Relaxed structures: Cu(111) on Mo2C(111) (ζ-Fe2N structure)

The metal film is strained to fit the substrate, and the learned potential PET-MAD placed it. DFT then relaxed the substrate's upper half and the film's two nearest planes, with the rest of the film rigid.

The substrate's slab alone (24 C and 48 Mo atoms), relaxed in r2SCAN+rVV10:
72
Lattice="7.0197 0 0 0.6768 13.955 0 0 0 27.1222" pbc="T T F"
Mo 2.748 0.836 5.5
Mo 6.596 7.814 5.5
Mo 5.554 0.463 6.064
C 4.188 2.102 6.064
C 2.575 5.329 6.086
Mo 2.382 7.441 6.064
C 1.017 9.079 6.064
C 6.423 12.306 6.086
Mo 4.606 5.487 6.278
Mo 1.435 12.465 6.278
Mo 0.549 5.262 6.609
Mo 4.397 12.239 6.609
C 0.608 3.217 6.891
Mo 2.688 3.382 6.91
C 4.456 10.195 6.891
Mo 6.536 10.36 6.91
C 6.091 6.743 7.039
C 2.92 13.72 7.039
Mo 5.583 3.144 7.264
Mo 2.412 10.121 7.264
Mo 0.728 1.204 7.472
Mo 4.576 8.181 7.472
Mo 3.727 0.91 8.03
Mo 0.555 7.887 8.03
Mo 2.688 6.031 8.271
Mo 6.537 13.009 8.271
Mo 5.586 5.739 8.809
Mo 2.415 12.717 8.809
Mo 0.778 3.809 9.06
Mo 4.626 10.787 9.06
C 0.285 0.193 9.286
C 5.719 3.682 9.286
C 4.134 7.171 9.286
C 2.548 10.659 9.286
Mo 3.641 3.549 9.51
Mo 7.489 10.526 9.51
Mo 5.911 1.667 9.886
Mo 2.739 8.644 9.886
C 3.815 1.529 10.08
C 2.189 4.955 10.085
C 0.644 8.506 10.08
C 6.038 11.933 10.085
Mo 1.723 1.365 10.323
Mo 5.571 8.343 10.323
Mo 0.777 6.443 10.542
Mo 4.625 13.42 10.542
Mo 3.652 6.126 11.07
Mo 7.5 13.103 11.07
Mo 5.789 4.29 11.322
Mo 2.618 11.267 11.322
Mo 1.767 3.978 11.904
Mo 5.615 10.956 11.904
Mo 3.939 2.05 12.102
Mo 0.767 9.027 12.102
C 7.273 5.431 12.305
C 4.102 12.409 12.305
Mo 6.83 1.809 12.45
C 1.894 1.969 12.479
Mo 3.658 8.786 12.45
C 5.742 8.947 12.479
Mo 5.796 6.903 12.749
Mo 2.625 13.881 12.749
Mo 1.738 6.68 13.077
Mo 5.586 13.657 13.077
C 5.339 3.107 13.29
Mo 3.959 4.73 13.29
C 3.768 6.837 13.263
C 2.167 10.085 13.29
Mo 0.788 11.708 13.29
C 7.616 13.814 13.263
Mo 6.779 4.369 13.855
Mo 3.608 11.346 13.855

The strained film alone (68 Cu atoms), relaxed in r2SCAN+rVV10:
68
Lattice="7.0197 0 0 0.6768 13.955 0 0 0 27.1222" pbc="T T F"
Cu 3.195 0.105 16.183
Cu 5.712 0.926 16.183
Cu 1.21 1.746 16.183
Cu 3.727 2.567 16.183
Cu 6.244 3.388 16.183
Cu 1.742 4.209 16.183
Cu 4.259 5.03 16.183
Cu 6.777 5.851 16.183
Cu 2.274 6.672 16.183
Cu 4.792 7.493 16.183
Cu 7.309 8.314 16.183
Cu 2.807 9.134 16.183
Cu 5.324 9.955 16.183
Cu 0.822 10.776 16.183
Cu 3.339 11.597 16.183
Cu 5.856 12.418 16.183
Cu 1.354 13.239 16.183
Cu 0.147 0.704 18.186
Cu 2.665 1.524 18.186
Cu 5.182 2.345 18.186
Cu 0.68 3.166 18.186
Cu 3.197 3.987 18.186
Cu 5.714 4.808 18.186
Cu 1.212 5.629 18.186
Cu 3.729 6.45 18.186
Cu 6.247 7.271 18.186
Cu 1.744 8.091 18.186
Cu 4.262 8.912 18.186
Cu 6.779 9.733 18.186
Cu 2.277 10.554 18.186
Cu 4.794 11.375 18.186
Cu 7.311 12.196 18.186
Cu 2.809 13.017 18.186
Cu 5.326 13.838 18.186
Cu 1.604 0.481 20.205
Cu 4.122 1.302 20.205
Cu 6.639 2.123 20.205
Cu 2.137 2.944 20.205
Cu 4.654 3.765 20.205
Cu 7.171 4.586 20.205
Cu 2.669 5.407 20.205
Cu 5.186 6.228 20.205
Cu 0.684 7.048 20.205
Cu 3.201 7.869 20.205
Cu 5.719 8.69 20.205
Cu 1.216 9.511 20.205
Cu 3.734 10.332 20.205
Cu 6.251 11.153 20.205
Cu 1.749 11.974 20.205
Cu 4.266 12.795 20.205
Cu 6.783 13.616 20.205
Cu 3.105 0.208 22.26
Cu 5.622 1.029 22.26
Cu 1.12 1.85 22.26
Cu 3.637 2.67 22.26
Cu 6.155 3.491 22.26
Cu 1.652 4.312 22.26
Cu 4.17 5.133 22.26
Cu 6.687 5.954 22.26
Cu 2.185 6.775 22.26
Cu 4.702 7.596 22.26
Cu 7.219 8.417 22.26
Cu 2.717 9.237 22.26
Cu 5.234 10.058 22.26
Cu 0.732 10.879 22.26
Cu 3.249 11.7 22.26
Cu 5.767 12.521 22.26
Cu 1.264 13.342 22.26
